Relaxed structures from a DFT study of the etch step (*O)2Si(OH)2 + H3PO4(g) → (*O)Si(OH)2(OPO(OH)2) + *OH (H3PO4 breaking the Si-O back bond; once the site has reacted with 1 H2O) on amorphous SiO2 with 4.1 OH per nm²

They can include metastable forms, forms that only their symmetry keeps from distorting, and reference structures, such as a clean host or a free molecule. Many lattices were held, and may come from another functional. Learned potentials proposed many of the starting structures, and made any amorphous part.

A slab (17 H, 65 O, 1 P and 29 Si atoms), relaxed in r2SCAN+rVV10 with the first 34 atoms held:
112
Lattice="12.0481 0 0 -0.1842 12.0409 0 0 0 27.5" pbc="T T F"
H 6.495 8.504 6
H 1.397 2.37 6.221
H 5.891 4.253 6.189
H 11.44 11.547 6.235
O 0.269 11.591 6.618
O 0.771 2.226 6.933
O 8.161 3.645 7.092
H 10.633 4.226 7.212
Si 6.606 3.958 7.436
Si 6.571 8.685 7.449
Si 0.771 0.764 7.654
O 7.192 10.182 7.743
H 2.94 4.14 7.884
Si 9.444 3.98 8.027
O 5.941 2.668 8.148
O 7.549 7.546 8.092
O 5.076 8.57 8.086
O 2.237 0.405 8.21
O 6.488 5.182 8.481
O 9.145 0.083 8.704
O 11.695 0.874 8.784
O 9.067 5.368 8.81
O 3.884 10.753 8.875
O 9.703 2.679 8.951
Si 7.654 6.183 8.968
Si 7.948 10.878 9
Si 3.326 0.06 9.347
Si 10.2 1.178 9.301
Si 4.285 9.267 9.312
O 8.806 9.659 9.647
O 2.968 8.441 9.835
O 6.863 11.426 10.101
O 5.329 9.28 10.562
O 2.308 11.819 10.685
Si 2.961 4.274 9.346
O 3.005 5.872 9.462
O 4.484 1.15 9.66
Si 5.355 2.515 9.655
O 4.32 3.7 10.011
O 1.719 3.608 10.189
O 7.364 6.436 10.545
Si 2.884 7.014 10.569
O 6.578 2.677 10.712
O 10.255 1.03 10.902
Si 9.274 9.507 11.193
O 1.453 6.749 11.294
O 10.826 9.884 11.363
O 4.177 7.031 11.55
Si 1.254 3.234 11.705
O 9.026 8.019 11.746
Si 7.144 11.499 11.714
O 11.695 3.068 11.752
Si 4.988 8.409 11.915
Si 10.367 2.174 12.041
Si 7.489 2.5 12.048
O 9.02 3.11 11.982
Si 7.694 7.122 11.972
O 8.378 10.527 12.06
Si 2.052 0.264 12.154
O 7.782 0.926 12.167
O 2.02 1.901 12.245
O 0.36 11.773 12.302
O 6.441 8.03 12.48
O 1.642 4.51 12.692
Si 1.178 6.1 12.745
Si 11.65 10.392 12.65
O 5.934 11.144 12.728
O 3.983 9.223 12.877
O 0.625 9.201 13.028
H 5.491 4.458 13.151
O 7.981 6.093 13.177
O 11.702 6.178 13.29
O 2.795 11.604 13.278
O 6.726 3.052 13.356
O 10.474 1.466 13.485
O 4.761 4.976 13.562
O 2.03 7.033 13.783
O 10.677 10.811 13.879
Si 3.439 10.278 13.977
H 2.38 4.209 14.237
Si 1.294 8.417 14.289
H 8.886 2.623 14.37
Si 6.055 11.314 14.373
Si 10.743 0.257 14.546
O 6.437 0.797 14.77
Si 8.172 6.473 14.769
O 4.891 2.88 14.904
P 4.39 4.306 14.927
Si 11.318 6.533 14.864
O 2.356 9.468 14.9
O 4.647 10.741 14.928
Si 6.625 2.393 14.985
O 9.751 6.772 14.985
O 7.268 10.409 14.956
O 2.851 4.359 15.089
H 7.352 8.625 15.091
O 8.356 2.578 15.175
H 8.065 10.919 15.221
O 0.085 0.679 15.27
O 7.257 7.673 15.284
O 0.103 7.898 15.264
O 9.466 0.147 15.544
H 8.995 1.01 15.643
H 8.136 4.356 15.59
O 7.663 5.209 15.66
O 11.717 5.294 15.825
H 0.356 0.204 16.06
H 0.579 5.177 16.111
O 4.892 5.164 16.106
H 5.877 5.165 16.192
O 6.474 2.762 16.607
H 7.305 2.741 17.087

A slab (17 H, 65 O, 1 P and 29 Si atoms), relaxed in r2SCAN+rVV10 with the first 34 atoms held:
112
Lattice="12.0481 0 0 -0.1842 12.0409 0 0 0 27.5" pbc="T T F"
H 6.495 8.504 6
H 1.397 2.37 6.221
H 5.891 4.253 6.189
H 11.44 11.547 6.235
O 0.269 11.591 6.618
O 0.771 2.226 6.933
O 8.161 3.645 7.092
H 10.633 4.226 7.212
Si 6.606 3.958 7.436
Si 6.571 8.685 7.449
Si 0.771 0.764 7.654
O 7.192 10.182 7.743
H 2.94 4.14 7.884
Si 9.444 3.98 8.027
O 5.941 2.668 8.148
O 7.549 7.546 8.092
O 5.076 8.57 8.086
O 2.237 0.405 8.21
O 6.488 5.182 8.481
O 9.145 0.083 8.704
O 11.695 0.874 8.784
O 9.067 5.368 8.81
O 3.884 10.753 8.875
O 9.703 2.679 8.951
Si 7.654 6.183 8.968
Si 7.948 10.878 9
Si 3.326 0.06 9.347
Si 10.2 1.178 9.301
Si 4.285 9.267 9.312
O 8.806 9.659 9.647
O 2.968 8.441 9.835
O 6.863 11.426 10.101
O 5.329 9.28 10.562
O 2.308 11.819 10.685
Si 2.989 4.281 9.341
O 2.995 5.881 9.444
Si 5.351 2.514 9.64
O 4.471 1.158 9.66
O 4.356 3.726 10
O 1.776 3.592 10.194
O 6.612 2.631 10.637
O 7.383 6.439 10.554
Si 2.876 7.008 10.565
O 10.287 1.009 10.901
Si 9.241 9.542 11.21
O 1.455 6.735 11.307
O 10.775 9.959 11.429
O 4.177 7.006 11.542
O 11.764 3.065 11.698
Si 1.322 3.229 11.712
Si 7.125 11.562 11.714
O 9.101 3.143 11.786
O 9.013 8.053 11.759
Si 7.58 2.566 11.928
Si 4.979 8.387 11.902
Si 10.421 2.212 11.983
Si 7.7 7.129 11.984
O 8.314 10.54 12.077
Si 2.064 0.253 12.163
O 7.782 0.983 12.197
O 2.063 1.885 12.264
O 0.369 11.784 12.352
O 6.425 8.014 12.492
O 1.683 4.494 12.71
Si 11.59 10.452 12.727
O 5.876 11.244 12.705
Si 1.191 6.065 12.758
O 3.956 9.194 12.851
O 0.496 9.214 13.133
O 6.976 3.341 13.19
O 8.038 6.153 13.219
H 6.017 3.676 13.278
O 11.714 6.114 13.315
O 2.796 11.566 13.286
O 10.484 1.589 13.461
O 4.67 4.144 13.668
O 2.005 7.037 13.79
O 10.618 10.953 13.938
Si 3.402 10.215 13.972
Si 1.229 8.385 14.328
Si 5.927 11.401 14.341
H 2.341 3.99 14.486
Si 10.71 0.424 14.553
O 5.975 0.92 14.736
H 7.601 2.971 14.651
Si 8.223 6.537 14.801
Si 11.381 6.389 14.916
H 7.629 8.822 14.93
O 2.319 9.43 14.908
O 4.629 10.636 14.921
O 7.242 10.713 14.98
P 4.338 4.219 15.108
O 9.806 6.47 15.127
H 8.028 11.279 15.154
O 0.025 0.829 15.331
O 2.787 4.111 15.347
O 0.074 7.812 15.316
O 7.553 7.913 15.254
O 9.392 0.405 15.527
O 7.64 2.714 15.62
H 8.963 1.274 15.653
O 7.411 5.468 15.731
H 7.722 4.554 15.846
O 11.931 5.173 15.828
Si 6.205 1.974 15.933
O 4.972 3.049 15.95
O 4.729 5.519 15.861
H 5.717 5.638 15.898
H 0.819 5.107 16.045
H 0.244 0.387 16.154
O 6.206 1.337 17.41
H 6.696 0.53 17.584

A slab (17 H, 65 O, 1 P and 29 Si atoms), relaxed in r2SCAN+rVV10 with the first 34 atoms held:
112
Lattice="12.0481 0 0 -0.1842 12.0409 0 0 0 27.5" pbc="T T F"
H 6.495 8.504 6
H 1.397 2.37 6.221
H 5.891 4.253 6.189
H 11.44 11.547 6.235
O 0.269 11.591 6.618
O 0.771 2.226 6.933
O 8.161 3.645 7.092
H 10.633 4.226 7.212
Si 6.606 3.958 7.436
Si 6.571 8.685 7.449
Si 0.771 0.764 7.654
O 7.192 10.182 7.743
H 2.94 4.14 7.884
Si 9.444 3.98 8.027
O 5.941 2.668 8.148
O 7.549 7.546 8.092
O 5.076 8.57 8.086
O 2.237 0.405 8.21
O 6.488 5.182 8.481
O 9.145 0.083 8.704
O 11.695 0.874 8.784
O 9.067 5.368 8.81
O 3.884 10.753 8.875
O 9.703 2.679 8.951
Si 7.654 6.183 8.968
Si 7.948 10.878 9
Si 3.326 0.06 9.347
Si 10.2 1.178 9.301
Si 4.285 9.267 9.312
O 8.806 9.659 9.647
O 2.968 8.441 9.835
O 6.863 11.426 10.101
O 5.329 9.28 10.562
O 2.308 11.819 10.685
Si 2.972 4.287 9.348
O 3.032 5.884 9.481
Si 5.351 2.51 9.647
O 4.484 1.145 9.655
O 4.325 3.697 10.007
O 1.722 3.645 10.192
O 7.341 6.439 10.536
Si 2.884 7.022 10.588
O 6.6 2.648 10.666
O 10.292 1.058 10.905
Si 9.253 9.498 11.204
O 1.456 6.754 11.317
O 10.789 9.905 11.431
O 4.161 7.056 11.597
Si 1.266 3.272 11.709
O 9.018 7.999 11.732
Si 7.149 11.522 11.709
O 11.703 3.133 11.761
O 9.042 3.165 11.871
Si 4.996 8.426 11.932
Si 10.379 2.231 12.025
Si 7.552 2.514 11.966
Si 7.684 7.106 11.963
Si 2.028 0.276 12.136
O 7.851 0.94 12.129
O 8.326 10.49 12.076
O 1.981 1.905 12.213
O 0.336 11.796 12.325
O 6.45 8.031 12.492
O 1.683 4.525 12.716
Si 11.603 10.441 12.716
O 5.928 11.256 12.741
Si 1.208 6.108 12.781
O 4.051 9.267 12.928
O 7.961 6.049 13.144
O 0.557 9.241 13.13
O 6.819 3.057 13.291
O 11.737 6.161 13.349
O 2.748 11.589 13.255
O 10.453 1.555 13.486
O 4.43 2.128 13.744
O 2.048 7.077 13.791
O 10.64 10.927 13.928
Si 3.431 10.318 13.994
H 3.664 1.785 14.263
Si 1.294 8.434 14.339
Si 5.876 2.339 14.396
Si 6.04 11.385 14.385
H 1.967 4.04 14.497
Si 10.624 0.37 14.584
Si 8.224 6.388 14.722
O 6.541 0.889 14.812
O 9.706 7.051 14.834
Si 11.243 6.604 14.864
O 2.379 9.48 14.922
O 4.602 10.9 14.936
O 7.167 10.397 14.991
H 7.127 8.324 15.16
H 8.019 10.81 15.227
H 0.721 0.809 15.252
H 8.545 0.87 15.333
O 2.341 1.599 15.282
O 0.137 7.868 15.329
O 7.124 7.374 15.352
O 9.282 0.266 15.494
O 1.84 4.081 15.467
O 8.147 4.971 15.541
O 11.85 0.73 15.588
O 5.814 3.291 15.721
H 6.542 3.934 15.825
O 11.31 5.347 15.882
H 8.955 4.743 16.017
H 0.108 4.882 15.973
P 2.224 2.739 16.232
H 4.318 3.238 16.631
H 0.41 1.942 16.969
O 3.465 3.057 17.103
O 1.099 2.557 17.298

A slab (17 H, 65 O, 1 P and 29 Si atoms), relaxed in r2SCAN+rVV10 with the first 34 atoms held:
112
Lattice="12.0481 0 0 -0.1842 12.0409 0 0 0 27.5" pbc="T T F"
H 6.495 8.504 6
H 1.397 2.37 6.221
H 5.891 4.253 6.189
H 11.44 11.547 6.235
O 0.269 11.591 6.618
O 0.771 2.226 6.933
O 8.161 3.645 7.092
H 10.633 4.226 7.212
Si 6.606 3.958 7.436
Si 6.571 8.685 7.449
Si 0.771 0.764 7.654
O 7.192 10.182 7.743
H 2.94 4.14 7.884
Si 9.444 3.98 8.027
O 5.941 2.668 8.148
O 7.549 7.546 8.092
O 5.076 8.57 8.086
O 2.237 0.405 8.21
O 6.488 5.182 8.481
O 9.145 0.083 8.704
O 11.695 0.874 8.784
O 9.067 5.368 8.81
O 3.884 10.753 8.875
O 9.703 2.679 8.951
Si 7.654 6.183 8.968
Si 7.948 10.878 9
Si 3.326 0.06 9.347
Si 10.2 1.178 9.301
Si 4.285 9.267 9.312
O 8.806 9.659 9.647
O 2.968 8.441 9.835
O 6.863 11.426 10.101
O 5.329 9.28 10.562
O 2.308 11.819 10.685
Si 2.955 4.264 9.346
O 2.968 5.862 9.488
Si 5.347 2.515 9.645
O 4.479 1.15 9.659
O 4.326 3.707 10.004
O 1.723 3.554 10.159
O 7.352 6.424 10.547
Si 2.865 7.02 10.581
O 6.599 2.64 10.662
O 10.275 1.065 10.908
Si 9.255 9.5 11.202
O 1.445 6.807 11.332
O 10.794 9.899 11.429
O 4.17 7.027 11.56
Si 1.276 3.262 11.703
O 9.006 8.005 11.732
Si 7.141 11.507 11.711
O 11.704 3.133 11.754
O 9.007 3.152 11.91
Si 4.978 8.407 11.913
Si 10.37 2.249 12.017
Si 7.507 2.501 11.991
Si 7.677 7.109 11.973
Si 2.044 0.27 12.15
O 8.345 10.505 12.071
O 7.808 0.927 12.168
O 1.994 1.897 12.244
O 0.365 11.758 12.345
O 6.427 8.02 12.493
O 1.731 4.54 12.616
Si 11.606 10.416 12.72
O 5.919 11.173 12.719
Si 1.262 6.089 12.779
O 3.976 9.239 12.863
O 0.527 9.2 13.148
O 7.983 6.1 13.2
O 6.686 3.036 13.268
O 2.803 11.623 13.275
O 11.794 6.126 13.376
O 10.48 1.573 13.48
O 2.094 7.083 13.776
O 10.628 10.911 13.931
Si 3.435 10.292 13.968
Si 1.33 8.417 14.332
Si 6.021 11.326 14.361
Si 10.626 0.368 14.536
Si 8.325 6.558 14.734
O 9.802 7.253 14.741
O 6.286 0.832 14.75
Si 6.449 2.43 14.764
Si 11.287 6.658 14.84
O 2.364 9.504 14.912
O 4.64 10.724 14.931
O 7.238 10.456 14.975
H 3.729 4.405 15.201
H 7.246 8.502 15.186
H 8.026 10.978 15.233
H 0.511 2.312 15.34
O 5.119 3.151 15.331
O 0.817 3.264 15.309
O 11.991 0.796 15.36
O 7.237 7.546 15.367
O 0.22 7.85 15.374
O 9.324 0.305 15.496
O 2.835 4.685 15.494
H 11.688 4.571 15.559
H 8.838 1.147 15.657
O 7.796 2.641 15.655
H 8.073 3.584 15.71
O 8.453 5.208 15.657
H 4.474 2.637 15.878
O 11.287 5.403 15.894
H 0.295 0.225 16.05
H 9.324 5.169 16.089
P 2.082 3.531 16.24
O 2.884 2.335 16.534
H 0.833 4.889 17.362
O 1.485 4.192 17.538

A slab (17 H, 65 O, 1 P and 29 Si atoms), relaxed in r2SCAN+rVV10 with the first 34 atoms held:
112
Lattice="12.0481 0 0 -0.1842 12.0409 0 0 0 27.5" pbc="T T F"
H 6.495 8.504 6
H 1.397 2.37 6.221
H 5.891 4.253 6.189
H 11.44 11.547 6.235
O 0.269 11.591 6.618
O 0.771 2.226 6.933
O 8.161 3.645 7.092
H 10.633 4.226 7.212
Si 6.606 3.958 7.436
Si 6.571 8.685 7.449
Si 0.771 0.764 7.654
O 7.192 10.182 7.743
H 2.94 4.14 7.884
Si 9.444 3.98 8.027
O 5.941 2.668 8.148
O 7.549 7.546 8.092
O 5.076 8.57 8.086
O 2.237 0.405 8.21
O 6.488 5.182 8.481
O 9.145 0.083 8.704
O 11.695 0.874 8.784
O 9.067 5.368 8.81
O 3.884 10.753 8.875
O 9.703 2.679 8.951
Si 7.654 6.183 8.968
Si 7.948 10.878 9
Si 3.326 0.06 9.347
Si 10.2 1.178 9.301
Si 4.285 9.267 9.312
O 8.806 9.659 9.647
O 2.968 8.441 9.835
O 6.863 11.426 10.101
O 5.329 9.28 10.562
O 2.308 11.819 10.685
Si 2.95 4.277 9.35
O 2.962 5.873 9.505
Si 5.344 2.518 9.644
O 4.476 1.152 9.661
O 4.319 3.708 10.002
O 1.715 3.588 10.175
O 7.35 6.429 10.545
Si 2.862 7.028 10.602
O 6.592 2.646 10.662
O 10.28 1.064 10.907
Si 9.263 9.504 11.202
O 1.453 6.811 11.378
O 10.799 9.919 11.441
O 4.168 7.039 11.578
Si 1.269 3.276 11.714
O 9.016 8.006 11.722
Si 7.148 11.508 11.709
O 11.703 3.125 11.762
O 9.007 3.155 11.899
Si 4.986 8.417 11.917
Si 10.365 2.243 12.022
Si 7.509 2.503 11.985
Si 7.682 7.115 11.969
Si 2.057 0.283 12.144
O 8.348 10.505 12.071
O 7.814 0.931 12.152
O 2.013 1.91 12.223
O 0.378 11.785 12.379
O 6.438 8.037 12.487
O 1.7 4.541 12.664
Si 11.605 10.439 12.738
O 5.932 11.177 12.726
Si 1.242 6.099 12.826
O 3.986 9.259 12.865
O 0.545 9.226 13.145
O 7.971 6.103 13.193
O 6.691 3.029 13.266
O 2.817 11.653 13.284
O 11.783 6.162 13.432
O 10.456 1.565 13.478
O 2.089 7.083 13.833
O 10.639 10.945 13.946
Si 3.455 10.311 13.971
Si 1.326 8.448 14.346
Si 6.051 11.338 14.366
Si 10.664 0.4 14.579
Si 8.301 6.579 14.728
O 9.761 7.312 14.706
O 6.342 0.842 14.751
Si 6.458 2.446 14.769
H 3.272 2.466 14.8
Si 11.242 6.727 14.88
O 2.384 9.521 14.912
O 4.659 10.752 14.933
H 0.786 0.871 14.965
O 7.267 10.468 14.981
O 2.339 2.422 15.103
O 5.061 3.116 15.239
H 7.231 8.514 15.193
O 7.189 7.555 15.343
H 8.049 10.982 15.265
O 0.206 7.91 15.385
O 12.006 0.778 15.458
O 9.387 0.349 15.569
H 8.888 1.18 15.721
O 7.75 2.704 15.715
H 8.028 3.651 15.747
O 8.441 5.242 15.66
O 1.807 4.788 15.919
H 2.562 5.39 15.965
O 11.119 5.543 15.988
H 9.329 5.188 16.067
H 4.761 3.139 16.174
H 11.934 5.095 16.255
P 2.169 3.307 16.409
H 0.391 2.054 16.533
O 0.784 2.859 16.955
O 3.341 3.294 17.29

A slab (17 H, 65 O, 1 P and 29 Si atoms), relaxed in r2SCAN+rVV10 with the first 34 atoms held:
112
Lattice="12.0481 0 0 -0.1842 12.0409 0 0 0 27.5" pbc="T T F"
H 6.495 8.504 6
H 1.397 2.37 6.221
H 5.891 4.253 6.189
H 11.44 11.547 6.235
O 0.269 11.591 6.618
O 0.771 2.226 6.933
O 8.161 3.645 7.092
H 10.633 4.226 7.212
Si 6.606 3.958 7.436
Si 6.571 8.685 7.449
Si 0.771 0.764 7.654
O 7.192 10.182 7.743
H 2.94 4.14 7.884
Si 9.444 3.98 8.027
O 5.941 2.668 8.148
O 7.549 7.546 8.092
O 5.076 8.57 8.086
O 2.237 0.405 8.21
O 6.488 5.182 8.481
O 9.145 0.083 8.704
O 11.695 0.874 8.784
O 9.067 5.368 8.81
O 3.884 10.753 8.875
O 9.703 2.679 8.951
Si 7.654 6.183 8.968
Si 7.948 10.878 9
Si 3.326 0.06 9.347
Si 10.2 1.178 9.301
Si 4.285 9.267 9.312
O 8.806 9.659 9.647
O 2.968 8.441 9.835
O 6.863 11.426 10.101
O 5.329 9.28 10.562
O 2.308 11.819 10.685
Si 2.952 4.271 9.354
O 2.981 5.868 9.498
Si 5.342 2.515 9.637
O 4.484 1.147 9.66
O 4.322 3.703 10.007
O 1.722 3.577 10.187
O 7.375 6.418 10.549
O 6.618 2.657 10.625
Si 2.87 7.024 10.595
O 10.286 1.037 10.907
Si 9.264 9.509 11.203
O 1.456 6.79 11.35
O 10.802 9.927 11.424
O 4.174 7.041 11.574
Si 1.303 3.25 11.735
O 9.04 8.008 11.727
Si 7.142 11.522 11.712
O 11.74 3.05 11.818
Si 7.548 2.512 11.926
O 9.059 3.143 11.908
Si 5.002 8.411 11.923
Si 10.393 2.187 12.042
Si 7.707 7.114 11.969
O 7.848 0.945 12.127
O 8.325 10.495 12.076
Si 2.073 0.272 12.154
O 2.062 1.9 12.247
O 0.375 11.796 12.358
O 6.465 8.04 12.461
O 1.698 4.529 12.669
Si 11.655 10.415 12.702
O 5.911 11.303 12.744
Si 1.233 6.087 12.801
O 4.067 9.238 12.934
O 0.603 9.211 13.1
O 6.744 3.06 13.216
O 7.979 6.121 13.211
O 2.821 11.571 13.232
O 11.76 6.153 13.373
O 10.384 1.505 13.52
O 2.08 7.055 13.812
O 10.703 10.873 13.938
Si 3.463 10.298 14
Si 1.326 8.416 14.334
Si 6.01 11.466 14.387
Si 10.732 0.306 14.596
H 9.053 2.555 14.575
Si 6.82 2.506 14.737
O 6.303 0.986 14.822
Si 8.206 6.615 14.768
Si 11.267 6.609 14.882
O 9.746 7.112 14.853
O 2.391 9.481 14.921
O 7.231 10.59 14.974
O 4.636 10.846 14.956
H 7.277 8.692 15.073
H 8.056 11.06 15.23
H 0.916 0.709 15.313
O 8.377 2.614 15.271
O 7.186 7.743 15.261
O 0.169 7.875 15.334
O 11.986 0.796 15.482
O 2.481 1.222 15.489
O 3.293 3.71 15.469
O 9.455 0.148 15.594
H 4.28 3.632 15.574
O 5.921 3.437 15.72
H 8.58 4.669 15.836
O 7.9 5.349 15.754
H 9.018 0.976 15.858
H 6.385 4.285 15.898
O 11.305 5.359 15.902
H 0.377 2.459 15.987
H 0.037 4.793 16.001
P 2.486 2.561 16.12
O 1.027 3.184 16.154
O 3.024 2.519 17.61
H 3.009 1.621 17.963

A slab (17 H, 65 O, 1 P and 29 Si atoms), relaxed in r2SCAN+rVV10 with the first 34 atoms held:
112
Lattice="12.0481 0 0 -0.1842 12.0409 0 0 0 27.5" pbc="T T F"
H 6.495 8.504 6
H 1.397 2.37 6.221
H 5.891 4.253 6.189
H 11.44 11.547 6.235
O 0.269 11.591 6.618
O 0.771 2.226 6.933
O 8.161 3.645 7.092
H 10.633 4.226 7.212
Si 6.606 3.958 7.436
Si 6.571 8.685 7.449
Si 0.771 0.764 7.654
O 7.192 10.182 7.743
H 2.94 4.14 7.884
Si 9.444 3.98 8.027
O 5.941 2.668 8.148
O 7.549 7.546 8.092
O 5.076 8.57 8.086
O 2.237 0.405 8.21
O 6.488 5.182 8.481
O 9.145 0.083 8.704
O 11.695 0.874 8.784
O 9.067 5.368 8.81
O 3.884 10.753 8.875
O 9.703 2.679 8.951
Si 7.654 6.183 8.968
Si 7.948 10.878 9
Si 3.326 0.06 9.347
Si 10.2 1.178 9.301
Si 4.285 9.267 9.312
O 8.806 9.659 9.647
O 2.968 8.441 9.835
O 6.863 11.426 10.101
O 5.329 9.28 10.562
O 2.308 11.819 10.685
Si 2.903 4.238 9.348
O 2.902 5.837 9.492
Si 5.327 2.525 9.629
O 4.485 1.144 9.661
O 4.282 3.692 10.008
O 1.666 3.501 10.137
O 7.371 6.465 10.531
O 6.619 2.694 10.582
Si 2.845 7.016 10.563
O 10.195 1.063 10.911
Si 9.286 9.565 11.202
O 1.425 6.86 11.321
O 10.845 9.852 11.439
O 4.159 7.003 11.527
Si 1.231 3.223 11.697
Si 7.143 11.535 11.722
O 11.658 3.07 11.809
O 8.946 8.115 11.806
Si 4.974 8.373 11.898
Si 7.386 2.575 11.993
O 8.93 3.109 12.009
Si 7.692 7.113 11.966
O 8.49 10.705 12.026
Si 10.304 2.196 12.075
Si 2.055 0.25 12.158
O 1.986 1.876 12.234
O 7.502 0.995 12.257
O 0.382 11.723 12.319
O 1.702 4.545 12.533
O 6.387 7.91 12.525
Si 1.236 6.086 12.73
Si 11.646 10.384 12.74
O 6.063 10.936 12.78
O 3.987 9.201 12.868
O 6.422 3.301 13.078
O 8.105 6.001 13.059
O 0.576 9.169 13.157
O 11.762 6.142 13.298
O 2.824 11.591 13.284
O 10.372 1.467 13.502
O 2.085 7.008 13.787
Si 3.46 10.258 13.978
O 10.712 10.885 13.972
Si 1.336 8.362 14.347
O 4.126 2.707 14.407
Si 6.229 10.839 14.416
Si 5.62 3.414 14.471
Si 10.84 0.364 14.611
Si 8.44 6.058 14.645
O 5.267 4.92 14.928
Si 11.366 6.476 14.856
O 9.803 6.885 14.922
O 2.404 9.436 14.921
O 7.121 9.531 14.85
O 4.704 10.671 14.926
H 0.547 1.714 14.994
O 1.639 3.141 14.995
H 8.05 9.724 15.032
O 7.175 0.047 15.094
O 0.28 0.779 15.136
H 5.919 5.633 15.119
O 8.575 4.536 15.221
H 6.988 7.683 15.219
H 6.779 0.935 15.252
O 7.181 6.745 15.42
O 0.206 7.761 15.357
P 2.968 2.719 15.496
H 8.861 0.226 15.634
O 6.464 2.574 15.599
H 9.457 4.33 15.567
H 0.242 4.539 15.593
O 11.529 5.129 15.747
O 9.805 0.361 15.841
H 7.315 3.003 15.789
H 2.087 0.827 15.944
O 2.948 1.269 16.082
H 4.023 4.373 16.346
O 3.524 3.597 16.67

A slab (17 H, 65 O, 1 P and 29 Si atoms), relaxed in r2SCAN+rVV10 with the first 34 atoms held:
112
Lattice="12.0481 0 0 -0.1842 12.0409 0 0 0 27.5" pbc="T T F"
H 6.495 8.504 6
H 1.397 2.37 6.221
H 5.891 4.253 6.189
H 11.44 11.547 6.235
O 0.269 11.591 6.618
O 0.771 2.226 6.933
O 8.161 3.645 7.092
H 10.633 4.226 7.212
Si 6.606 3.958 7.436
Si 6.571 8.685 7.449
Si 0.771 0.764 7.654
O 7.192 10.182 7.743
H 2.94 4.14 7.884
Si 9.444 3.98 8.027
O 5.941 2.668 8.148
O 7.549 7.546 8.092
O 5.076 8.57 8.086
O 2.237 0.405 8.21
O 6.488 5.182 8.481
O 9.145 0.083 8.704
O 11.695 0.874 8.784
O 9.067 5.368 8.81
O 3.884 10.753 8.875
O 9.703 2.679 8.951
Si 7.654 6.183 8.968
Si 7.948 10.878 9
Si 3.326 0.06 9.347
Si 10.2 1.178 9.301
Si 4.285 9.267 9.312
O 8.806 9.659 9.647
O 2.968 8.441 9.835
O 6.863 11.426 10.101
O 5.329 9.28 10.562
O 2.308 11.819 10.685
Si 2.918 4.253 9.353
O 2.967 5.854 9.485
Si 5.335 2.519 9.633
O 4.492 1.139 9.66
O 4.286 3.681 10.015
O 1.668 3.573 10.17
O 7.37 6.464 10.535
O 6.625 2.692 10.593
Si 2.87 7.016 10.572
O 10.218 1.056 10.91
Si 9.306 9.557 11.191
O 1.451 6.806 11.323
O 10.872 9.862 11.365
O 4.175 7.024 11.55
Si 1.245 3.232 11.721
Si 7.158 11.539 11.715
O 11.681 3.049 11.84
O 8.995 8.092 11.778
Si 4.994 8.395 11.91
Si 7.443 2.573 11.978
O 8.982 3.118 12.008
Si 7.711 7.132 11.957
O 8.47 10.66 12.025
Si 10.332 2.167 12.096
Si 2.064 0.263 12.157
O 7.604 0.997 12.216
O 2.026 1.887 12.201
O 0.392 11.74 12.347
O 6.427 7.968 12.52
O 1.702 4.528 12.62
Si 11.663 10.369 12.686
Si 1.25 6.084 12.759
O 6.036 11.045 12.783
O 4.025 9.226 12.893
O 6.518 3.286 13.098
O 8.091 6.039 13.087
O 0.618 9.165 13.092
O 11.778 6.158 13.333
O 2.847 11.617 13.272
O 10.38 1.416 13.516
O 2.108 7.034 13.785
O 10.65 10.778 13.871
Si 3.467 10.29 13.981
O 4.079 3.058 14.244
Si 5.577 3.755 14.302
O 5.246 5.338 14.339
Si 1.353 8.397 14.322
Si 6.173 11.074 14.424
Si 10.706 0.215 14.586
H 5.852 6.028 14.687
Si 8.405 6.256 14.668
Si 11.339 6.573 14.858
O 9.797 7.045 14.872
O 2.41 9.465 14.91
O 7.238 9.951 14.936
O 4.683 10.74 14.947
O 6.88 0.457 15.007
O 1.627 2.664 15.018
H 3.532 5.31 15.155
H 7.095 8.02 15.194
H 8.101 10.31 15.211
H 6.326 1.201 15.279
H 0.569 1.294 15.266
P 2.938 3.229 15.343
O 7.156 7.054 15.342
O 0.221 7.825 15.343
O 0.027 0.488 15.374
H 8.602 0.468 15.408
O 8.462 4.789 15.39
O 9.452 0.036 15.599
O 2.832 4.782 15.592
O 6.178 3.182 15.719
H 9.349 4.554 15.709
H 0.101 4.668 15.771
O 11.388 5.261 15.821
H 7.051 3.566 15.925
O 3.523 2.565 16.644
H 4.457 2.788 16.8
